Relaxed structures from a DFT study of the reaction BH3(g) → BH2* + H* (dissociative adsorption) at the two atoms of one dimer (bare Si and bare Si) on clean Si(001)-2×1, with one Sn atom in the nearest like top site that isn't bonded to the site

They can include metastable forms and reference structures, such as a clean host or a free molecule. Learned potentials proposed many of the starting structures, and made any amorphous part.

A slab (BH35Si111Sn), relaxed in r2SCAN+rVV10 with the first 64 atoms held:
148
Lattice="15.3748 0 0 0 15.3748 0 0 0 25" pbc="T T F"
H 1.922 0.789 6
H 5.766 0.789 6
H 9.609 0.789 6
H 13.453 0.789 6
H 1.922 3.055 6
H 5.766 3.055 6
H 9.609 3.055 6
H 13.453 3.055 6
H 1.922 4.633 6
H 5.766 4.633 6
H 9.609 4.633 6
H 13.453 4.633 6
H 1.922 6.899 6
H 5.766 6.899 6
H 9.609 6.899 6
H 13.453 6.899 6
H 1.922 8.476 6
H 5.766 8.476 6
H 9.609 8.476 6
H 13.453 8.476 6
H 1.922 10.742 6
H 5.766 10.742 6
H 9.609 10.742 6
H 13.453 10.742 6
H 1.922 12.32 6
H 5.766 12.32 6
H 9.609 12.32 6
H 13.453 12.32 6
H 1.922 14.586 6
H 5.766 14.586 6
H 9.609 14.586 6
H 13.453 14.586 6
Si 1.922 1.922 6.968
Si 5.766 1.922 6.968
Si 9.609 1.922 6.968
Si 13.453 1.922 6.968
Si 1.922 5.766 6.968
Si 5.766 5.766 6.968
Si 9.609 5.766 6.968
Si 13.453 5.766 6.968
Si 1.922 9.609 6.968
Si 5.766 9.609 6.968
Si 9.609 9.609 6.968
Si 13.453 9.609 6.968
Si 1.922 13.453 6.968
Si 5.766 13.453 6.968
Si 9.609 13.453 6.968
Si 13.453 13.453 6.968
Si 0 1.922 8.327
Si 3.844 1.922 8.327
Si 7.687 1.922 8.327
Si 11.531 1.922 8.327
Si 0 5.766 8.327
Si 3.844 5.766 8.327
Si 7.687 5.766 8.327
Si 11.531 5.766 8.327
Si 0 9.609 8.327
Si 3.844 9.609 8.327
Si 7.687 9.609 8.327
Si 11.531 9.609 8.327
Si 0 13.453 8.327
Si 3.844 13.453 8.327
Si 7.687 13.453 8.327
Si 11.531 13.453 8.327
Si 7.679 0.003 9.695
Si 11.585 0.002 9.692
Si 3.866 3.844 9.684
Si 7.627 3.843 9.683
Si 11.553 3.842 9.679
Si 15.318 3.843 9.677
Si 3.907 7.689 9.68
Si 7.673 7.684 9.692
Si 11.576 7.684 9.693
Si 15.357 7.689 9.685
Si 3.859 11.531 9.683
Si 7.62 11.533 9.678
Si 11.551 11.536 9.678
Si 15.313 11.533 9.679
Si 3.903 15.37 9.675
Si 15.357 15.373 9.685
Si 1.895 3.844 10.936
Si 9.59 3.844 10.933
Si 1.953 7.689 10.939
Si 1.89 11.53 10.939
Si 9.582 11.546 10.923
Si 1.952 15.373 10.938
Si 9.642 0.024 10.981
Si 9.629 7.67 10.981
Si 5.74 3.844 11.144
Si 13.433 3.838 11.128
Si 5.789 7.691 11.14
Si 13.475 7.693 11.134
Si 5.733 11.526 11.138
Si 13.427 11.539 11.134
Si 5.785 15.363 11.127
Si 13.48 15.37 11.14
Si 9.583 9.635 12.248
Si 1.922 1.921 12.262
Si 9.594 1.964 12.308
Si 9.571 5.722 12.295
Si 1.923 5.765 12.263
Si 1.922 9.609 12.269
Si 1.919 13.451 12.265
Si 9.596 13.453 12.281
Si 5.751 1.902 12.526
Si 13.463 1.919 12.538
Si 5.766 5.772 12.548
Si 13.473 5.763 12.526
Si 13.461 9.62 12.539
Si 5.759 13.446 12.544
Si 5.771 9.614 12.554
Si 13.449 13.451 12.556
Si 3.736 1.811 13.795
Si 11.451 1.831 13.809
Si 0.111 2.026 13.798
Si 7.748 1.965 13.801
Si 0.112 5.656 13.798
Si 7.774 5.669 13.82
Si 11.448 5.776 13.77
Si 3.738 5.875 13.798
Si 3.739 9.502 13.803
Si 11.417 9.598 13.763
Si 0.106 9.719 13.805
Si 7.812 9.74 13.788
Si 0.106 13.344 13.805
Si 7.771 13.306 13.819
Si 3.734 13.556 13.8
Si 11.419 13.564 13.816
Si 2.857 3.843 14.53
Si 0.99 7.688 14.534
Si 2.849 11.529 14.538
Si 8.657 15.332 14.492
Si 0.999 15.372 14.533
Si 10.481 11.573 14.571
Si 10.611 3.809 14.664
Si 8.473 7.703 14.718
Si 10.823 7.687 14.98
Si 10.874 0.011 15.239
Si 0.632 3.841 15.257
Si 3.212 7.687 15.261
Si 0.626 11.531 15.267
Si 8.262 11.519 15.304
Si 3.221 15.373 15.259
Sn 8.146 3.808 15.707
H 8.308 7.708 16.325
B 9.676 7.687 16.658
H 9.679 6.64 17.241
H 9.699 8.721 17.26

A slab (BH35Si111Sn), relaxed in r2SCAN+rVV10 with the first 64 atoms held:
148
Lattice="15.3748 0 0 0 15.3748 0 0 0 25" pbc="T T F"
H 1.922 0.789 6
H 5.766 0.789 6
H 9.609 0.789 6
H 13.453 0.789 6
H 1.922 3.055 6
H 5.766 3.055 6
H 9.609 3.055 6
H 13.453 3.055 6
H 1.922 4.633 6
H 5.766 4.633 6
H 9.609 4.633 6
H 13.453 4.633 6
H 1.922 6.899 6
H 5.766 6.899 6
H 9.609 6.899 6
H 13.453 6.899 6
H 1.922 8.476 6
H 5.766 8.476 6
H 9.609 8.476 6
H 13.453 8.476 6
H 1.922 10.742 6
H 5.766 10.742 6
H 9.609 10.742 6
H 13.453 10.742 6
H 1.922 12.32 6
H 5.766 12.32 6
H 9.609 12.32 6
H 13.453 12.32 6
H 1.922 14.586 6
H 5.766 14.586 6
H 9.609 14.586 6
H 13.453 14.586 6
Si 1.922 1.922 6.968
Si 5.766 1.922 6.968
Si 9.609 1.922 6.968
Si 13.453 1.922 6.968
Si 1.922 5.766 6.968
Si 5.766 5.766 6.968
Si 9.609 5.766 6.968
Si 13.453 5.766 6.968
Si 1.922 9.609 6.968
Si 5.766 9.609 6.968
Si 9.609 9.609 6.968
Si 13.453 9.609 6.968
Si 1.922 13.453 6.968
Si 5.766 13.453 6.968
Si 9.609 13.453 6.968
Si 13.453 13.453 6.968
Si 0 1.922 8.327
Si 3.844 1.922 8.327
Si 7.687 1.922 8.327
Si 11.531 1.922 8.327
Si 0 5.766 8.327
Si 3.844 5.766 8.327
Si 7.687 5.766 8.327
Si 11.531 5.766 8.327
Si 0 9.609 8.327
Si 3.844 9.609 8.327
Si 7.687 9.609 8.327
Si 11.531 9.609 8.327
Si 0 13.453 8.327
Si 3.844 13.453 8.327
Si 7.687 13.453 8.327
Si 11.531 13.453 8.327
Si 7.681 0.003 9.695
Si 11.587 0.002 9.691
Si 15.357 -0.001 9.687
Si 3.868 3.844 9.684
Si 7.629 3.842 9.683
Si 11.555 3.841 9.679
Si 15.321 3.842 9.676
Si 3.905 7.689 9.68
Si 7.667 7.685 9.691
Si 11.571 7.684 9.694
Si 15.357 7.689 9.686
Si 3.862 11.53 9.684
Si 7.623 11.533 9.68
Si 11.551 11.536 9.679
Si 15.315 11.533 9.678
Si 3.902 15.37 9.674
Si 1.953 0 10.94
Si 1.897 3.844 10.938
Si 9.592 3.844 10.934
Si 1.952 7.688 10.941
Si 1.892 11.53 10.939
Si 9.584 11.546 10.928
Si 9.645 0.026 10.98
Si 9.622 7.673 10.978
Si 5.742 3.846 11.145
Si 13.436 3.835 11.126
Si 5.785 7.691 11.141
Si 13.471 7.692 11.133
Si 5.736 11.523 11.14
Si 13.429 11.543 11.131
Si 5.785 15.362 11.124
Si 13.479 15.372 11.144
Si 1.926 1.923 12.265
Si 9.597 1.965 12.309
Si 9.547 5.726 12.29
Si 1.925 5.764 12.266
Si 1.923 9.61 12.269
Si 9.561 9.633 12.251
Si 1.92 13.452 12.265
Si 9.598 13.456 12.283
Si 5.751 1.9 12.521
Si 13.463 1.921 12.545
Si 13.48 5.759 12.523
Si 13.471 9.622 12.531
Si 5.76 13.446 12.542
Si 5.772 5.771 12.551
Si 5.777 9.612 12.558
Si 13.449 13.451 12.56
Si 11.422 9.64 13.745
Si 3.742 1.812 13.799
Si 11.45 1.833 13.82
Si 0.114 2.028 13.8
Si 7.747 1.959 13.795
Si 0.115 5.651 13.801
Si 7.772 5.711 13.832
Si 11.445 5.731 13.751
Si 3.743 5.874 13.798
Si 3.743 9.501 13.802
Si 0.11 9.722 13.806
Si 7.811 9.692 13.806
Si 0.108 13.344 13.805
Si 7.77 13.309 13.819
Si 3.736 13.554 13.799
Si 11.42 13.569 13.823
Si 2.865 3.844 14.536
Si 0.99 7.687 14.532
Si 2.852 11.526 14.538
Si 8.656 15.331 14.494
Si 1.001 15.372 14.532
Si 10.45 11.592 14.571
Si 10.561 3.794 14.671
Si 10.608 7.685 14.733
Si 8.278 7.704 14.96
Si 10.874 0.013 15.249
Si 0.638 3.839 15.263
Si 3.211 7.686 15.256
Si 0.628 11.533 15.269
Si 8.239 11.509 15.286
Si 3.223 15.371 15.257
Sn 8.097 3.816 15.691
H 10.827 7.691 16.321
B 9.431 7.691 16.649
H 9.448 6.65 17.242
H 9.456 8.728 17.247

A slab (BH35Si111Sn), relaxed in r2SCAN+rVV10 with the first 64 atoms held:
148
Lattice="15.3748 0 0 0 15.3748 0 0 0 25" pbc="T T F"
H 1.922 0.789 6
H 5.766 0.789 6
H 9.609 0.789 6
H 13.453 0.789 6
H 1.922 3.055 6
H 5.766 3.055 6
H 9.609 3.055 6
H 13.453 3.055 6
H 1.922 4.633 6
H 5.766 4.633 6
H 9.609 4.633 6
H 13.453 4.633 6
H 1.922 6.899 6
H 5.766 6.899 6
H 9.609 6.899 6
H 13.453 6.899 6
H 1.922 8.476 6
H 5.766 8.476 6
H 9.609 8.476 6
H 13.453 8.476 6
H 1.922 10.742 6
H 5.766 10.742 6
H 9.609 10.742 6
H 13.453 10.742 6
H 1.922 12.32 6
H 5.766 12.32 6
H 9.609 12.32 6
H 13.453 12.32 6
H 1.922 14.586 6
H 5.766 14.586 6
H 9.609 14.586 6
H 13.453 14.586 6
Si 1.922 1.922 6.968
Si 5.766 1.922 6.968
Si 9.609 1.922 6.968
Si 13.453 1.922 6.968
Si 1.922 5.766 6.968
Si 5.766 5.766 6.968
Si 9.609 5.766 6.968
Si 13.453 5.766 6.968
Si 1.922 9.609 6.968
Si 5.766 9.609 6.968
Si 9.609 9.609 6.968
Si 13.453 9.609 6.968
Si 1.922 13.453 6.968
Si 5.766 13.453 6.968
Si 9.609 13.453 6.968
Si 13.453 13.453 6.968
Si 0 1.922 8.327
Si 3.844 1.922 8.327
Si 7.687 1.922 8.327
Si 11.531 1.922 8.327
Si 0 5.766 8.327
Si 3.844 5.766 8.327
Si 7.687 5.766 8.327
Si 11.531 5.766 8.327
Si 0 9.609 8.327
Si 3.844 9.609 8.327
Si 7.687 9.609 8.327
Si 11.531 9.609 8.327
Si 0 13.453 8.327
Si 3.844 13.453 8.327
Si 7.687 13.453 8.327
Si 11.531 13.453 8.327
Si 7.683 0.004 9.695
Si 11.591 0.003 9.689
Si 3.863 3.841 9.679
Si 7.64 3.847 9.695
Si 11.543 3.848 9.694
Si 15.322 3.839 9.67
Si 3.897 7.69 9.672
Si 7.666 7.684 9.684
Si 11.582 7.685 9.689
Si 15.357 7.689 9.678
Si 3.856 11.534 9.678
Si 7.636 11.527 9.692
Si 11.538 11.528 9.694
Si 15.315 11.536 9.673
Si 3.906 15.371 9.676
Si 15.36 15.373 9.684
Si 1.895 3.84 10.934
Si 1.948 7.688 10.935
Si 1.889 11.534 10.936
Si 1.955 15.373 10.938
Si 9.649 0.029 10.976
Si 9.587 3.875 10.989
Si 9.625 7.671 10.961
Si 9.58 11.509 10.987
Si 5.737 3.833 11.131
Si 13.442 3.83 11.115
Si 5.777 7.691 11.12
Si 13.481 7.692 11.126
Si 5.729 11.538 11.125
Si 13.433 11.546 11.122
Si 5.789 15.365 11.129
Si 13.485 15.37 11.138
Si 1.927 1.921 12.262
Si 9.602 1.963 12.325
Si 1.921 5.763 12.255
Si 9.582 5.791 12.349
Si 1.916 9.61 12.259
Si 9.591 9.562 12.32
Si 1.922 13.452 12.266
Si 9.609 13.459 12.286
Si 5.757 1.901 12.531
Si 13.469 1.917 12.535
Si 5.745 5.766 12.508
Si 13.486 5.75 12.499
Si 5.744 9.62 12.516
Si 13.472 9.63 12.513
Si 5.761 13.449 12.547
Si 13.453 13.452 12.553
Si 3.74 1.81 13.798
Si 11.468 1.828 13.822
Si 0.114 2.026 13.795
Si 7.753 1.965 13.814
Si 0.112 5.653 13.788
Si 7.713 5.719 13.816
Si 11.497 5.809 13.77
Si 3.736 5.872 13.781
Si 3.732 9.506 13.786
Si 11.469 9.552 13.777
Si 0.105 9.721 13.795
Si 7.737 9.692 13.803
Si 0.107 13.344 13.803
Si 7.779 13.323 13.816
Si 3.736 13.558 13.802
Si 11.43 13.567 13.821
Si 2.859 3.842 14.527
Si 0.988 7.687 14.522
Si 2.849 11.531 14.533
Si 10.521 11.549 14.542
Si 8.669 15.339 14.507
Si 0.998 15.372 14.532
Si 10.635 3.825 14.633
Si 8.202 7.706 14.906
Si 3.216 7.686 15.241
Si 11.23 7.678 15.196
Si 8.305 11.505 15.232
Si 3.22 -0.001 15.26
Si 10.891 0.009 15.259
Si 0.633 3.843 15.252
Si 0.625 11.529 15.261
Sn 8.178 3.846 15.677
H 12.453 7.683 16.064
B 9.523 7.683 16.32
H 9.588 6.64 16.926
H 9.616 8.717 16.934

A slab (BH35Si111Sn), relaxed in r2SCAN+rVV10 with the first 64 atoms held:
148
Lattice="15.3748 0 0 0 15.3748 0 0 0 25" pbc="T T F"
H 1.922 0.789 6
H 5.766 0.789 6
H 9.609 0.789 6
H 13.453 0.789 6
H 1.922 3.055 6
H 5.766 3.055 6
H 9.609 3.055 6
H 13.453 3.055 6
H 1.922 4.633 6
H 5.766 4.633 6
H 9.609 4.633 6
H 13.453 4.633 6
H 1.922 6.899 6
H 5.766 6.899 6
H 9.609 6.899 6
H 13.453 6.899 6
H 1.922 8.476 6
H 5.766 8.476 6
H 9.609 8.476 6
H 13.453 8.476 6
H 1.922 10.742 6
H 5.766 10.742 6
H 9.609 10.742 6
H 13.453 10.742 6
H 1.922 12.32 6
H 5.766 12.32 6
H 9.609 12.32 6
H 13.453 12.32 6
H 1.922 14.586 6
H 5.766 14.586 6
H 9.609 14.586 6
H 13.453 14.586 6
Si 1.922 1.922 6.968
Si 5.766 1.922 6.968
Si 9.609 1.922 6.968
Si 13.453 1.922 6.968
Si 1.922 5.766 6.968
Si 5.766 5.766 6.968
Si 9.609 5.766 6.968
Si 13.453 5.766 6.968
Si 1.922 9.609 6.968
Si 5.766 9.609 6.968
Si 9.609 9.609 6.968
Si 13.453 9.609 6.968
Si 1.922 13.453 6.968
Si 5.766 13.453 6.968
Si 9.609 13.453 6.968
Si 13.453 13.453 6.968
Si 0 1.922 8.327
Si 3.844 1.922 8.327
Si 7.687 1.922 8.327
Si 11.531 1.922 8.327
Si 0 5.766 8.327
Si 3.844 5.766 8.327
Si 7.687 5.766 8.327
Si 11.531 5.766 8.327
Si 0 9.609 8.327
Si 3.844 9.609 8.327
Si 7.687 9.609 8.327
Si 11.531 9.609 8.327
Si 0 13.453 8.327
Si 3.844 13.453 8.327
Si 7.687 13.453 8.327
Si 11.531 13.453 8.327
Si 7.68 0.003 9.696
Si 11.587 0.002 9.689
Si 3.87 3.844 9.687
Si 7.631 3.844 9.689
Si 11.55 3.843 9.683
Si 15.321 3.842 9.675
Si 3.904 7.689 9.677
Si 7.664 7.684 9.685
Si 11.583 7.685 9.683
Si 15.361 7.689 9.682
Si 3.861 11.531 9.685
Si 7.625 11.531 9.687
Si 11.542 11.534 9.685
Si 15.313 11.533 9.678
Si 3.904 15.37 9.676
Si 15.358 15.373 9.684
Si 1.898 3.844 10.937
Si 1.953 7.689 10.94
Si 9.63 7.676 10.949
Si 1.89 11.531 10.938
Si 1.953 15.373 10.939
Si 9.645 0.026 10.977
Si 9.591 3.853 10.953
Si 9.579 11.533 10.953
Si 13.435 3.837 11.122
Si 5.78 7.69 11.134
Si 13.479 7.693 11.126
Si 5.734 11.526 11.144
Si 13.426 11.539 11.129
Si 5.785 15.363 11.13
Si 13.481 15.37 11.137
Si 5.744 3.845 11.152
Si 1.92 1.922 12.262
Si 9.6 1.962 12.316
Si 1.926 5.765 12.264
Si 9.577 5.757 12.284
Si 1.919 9.611 12.267
Si 9.57 9.602 12.261
Si 1.917 13.452 12.266
Si 9.602 13.46 12.288
Si 5.75 1.899 12.533
Si 13.464 1.919 12.534
Si 5.768 5.779 12.55
Si 13.477 5.763 12.513
Si 13.461 9.618 12.527
Si 5.763 9.606 12.551
Si 5.758 13.448 12.551
Si 13.449 13.451 12.552
Si 11.454 5.794 13.75
Si 3.731 1.809 13.8
Si 11.46 1.829 13.817
Si 7.752 1.948 13.804
Si 0.107 2.03 13.796
Si 0.109 5.652 13.792
Si 7.787 5.744 13.798
Si 3.74 5.875 13.802
Si 3.734 9.501 13.803
Si 11.422 9.577 13.75
Si 0.1 9.721 13.798
Si 7.796 9.662 13.792
Si 0.102 13.342 13.803
Si 7.773 13.315 13.824
Si 3.729 13.558 13.804
Si 11.427 13.565 13.821
Si 2.853 3.844 14.53
Si 0.979 7.688 14.524
Si 2.845 11.528 14.537
Si 10.488 11.563 14.546
Si 8.677 15.327 14.506
Si 0.982 15.373 14.534
Si 10.608 3.818 14.635
Si 8.359 7.718 14.985
Si 10.755 7.682 14.989
Si 8.273 11.49 15.243
Si 3.203 -0.001 15.261
Si 10.898 0.009 15.256
Si 0.626 3.842 15.258
Si 3.195 7.688 15.255
Si 0.619 11.53 15.265
Sn 8.151 3.834 15.655
H 11.341 7.687 16.361
H 6.266 7.238 16.713
B 7.459 7.163 16.658
H 8.049 6.664 17.566

A slab (BH35Si111Sn), relaxed in r2SCAN+rVV10 with the first 64 atoms held:
148
Lattice="15.3748 0 0 0 15.3748 0 0 0 25" pbc="T T F"
H 1.922 0.789 6
H 5.766 0.789 6
H 9.609 0.789 6
H 13.453 0.789 6
H 1.922 3.055 6
H 5.766 3.055 6
H 9.609 3.055 6
H 13.453 3.055 6
H 1.922 4.633 6
H 5.766 4.633 6
H 9.609 4.633 6
H 13.453 4.633 6
H 1.922 6.899 6
H 5.766 6.899 6
H 9.609 6.899 6
H 13.453 6.899 6
H 1.922 8.476 6
H 5.766 8.476 6
H 9.609 8.476 6
H 13.453 8.476 6
H 1.922 10.742 6
H 5.766 10.742 6
H 9.609 10.742 6
H 13.453 10.742 6
H 1.922 12.32 6
H 5.766 12.32 6
H 9.609 12.32 6
H 13.453 12.32 6
H 1.922 14.586 6
H 5.766 14.586 6
H 9.609 14.586 6
H 13.453 14.586 6
Si 1.922 1.922 6.968
Si 5.766 1.922 6.968
Si 9.609 1.922 6.968
Si 13.453 1.922 6.968
Si 1.922 5.766 6.968
Si 5.766 5.766 6.968
Si 9.609 5.766 6.968
Si 13.453 5.766 6.968
Si 1.922 9.609 6.968
Si 5.766 9.609 6.968
Si 9.609 9.609 6.968
Si 13.453 9.609 6.968
Si 1.922 13.453 6.968
Si 5.766 13.453 6.968
Si 9.609 13.453 6.968
Si 13.453 13.453 6.968
Si 0 1.922 8.327
Si 3.844 1.922 8.327
Si 7.687 1.922 8.327
Si 11.531 1.922 8.327
Si 0 5.766 8.327
Si 3.844 5.766 8.327
Si 7.687 5.766 8.327
Si 11.531 5.766 8.327
Si 0 9.609 8.327
Si 3.844 9.609 8.327
Si 7.687 9.609 8.327
Si 11.531 9.609 8.327
Si 0 13.453 8.327
Si 3.844 13.453 8.327
Si 7.687 13.453 8.327
Si 11.531 13.453 8.327
Si 7.681 0.003 9.695
Si 11.587 0.002 9.69
Si 3.868 3.844 9.687
Si 7.631 3.843 9.687
Si 11.551 3.843 9.682
Si 15.319 3.842 9.676
Si 3.904 7.689 9.679
Si 7.663 7.685 9.684
Si 11.579 7.685 9.687
Si 15.358 7.689 9.684
Si 3.862 11.53 9.684
Si 7.625 11.532 9.683
Si 11.548 11.535 9.682
Si 15.313 11.533 9.679
Si 3.905 15.37 9.675
Si 15.358 15.373 9.685
Si 1.896 3.843 10.937
Si 9.591 3.851 10.947
Si 1.951 7.69 10.94
Si 1.891 11.53 10.937
Si 9.583 11.54 10.941
Si 1.953 15.372 10.937
Si 9.646 0.027 10.979
Si 9.623 7.673 10.956
Si 5.744 3.844 11.148
Si 13.433 3.837 11.127
Si 5.784 7.689 11.138
Si 13.474 7.693 11.13
Si 5.737 11.524 11.141
Si 13.427 11.54 11.134
Si 5.787 15.363 11.128
Si 13.48 15.369 11.14
Si 9.568 9.613 12.247
Si 1.921 1.92 12.261
Si 9.598 1.965 12.315
Si 9.557 5.748 12.286
Si 1.922 5.765 12.263
Si 1.92 9.612 12.268
Si 1.92 13.451 12.264
Si 9.602 13.458 12.287
Si 5.753 1.9 12.529
Si 13.463 1.918 12.539
Si 5.773 5.774 12.55
Si 13.47 5.765 12.521
Si 13.46 9.618 12.534
Si 5.76 13.446 12.546
Si 5.775 9.608 12.554
Si 13.45 13.451 12.558
Si 11.433 5.779 13.748
Si 11.406 9.594 13.744
Si 3.736 1.807 13.794
Si 11.457 1.83 13.82
Si 0.11 2.024 13.797
Si 7.751 1.96 13.804
Si 0.108 5.656 13.797
Si 7.783 5.715 13.823
Si 3.74 5.873 13.793
Si 3.741 9.502 13.799
Si 0.105 9.722 13.805
Si 7.815 9.689 13.797
Si 0.108 13.342 13.804
Si 7.773 13.311 13.821
Si 3.734 13.555 13.8
Si 11.424 13.567 13.825
Si 2.861 3.842 14.529
Si 0.987 7.689 14.532
Si 2.849 11.526 14.537
Si 8.659 15.331 14.501
Si 0.998 15.37 14.534
Si 10.593 3.808 14.649
Si 10.472 11.575 14.556
Si 8.268 7.706 14.971
Si 10.769 7.686 14.976
Si 10.879 0.011 15.252
Si 0.634 3.84 15.25
Si 3.21 7.686 15.252
Si 0.624 11.532 15.272
Si 8.26 11.505 15.272
Si 3.221 15.371 15.259
Sn 8.141 3.826 15.686
H 11.431 7.694 16.316
B 8.929 7.703 16.795
H 9.161 6.669 17.35
H 9.179 8.735 17.343
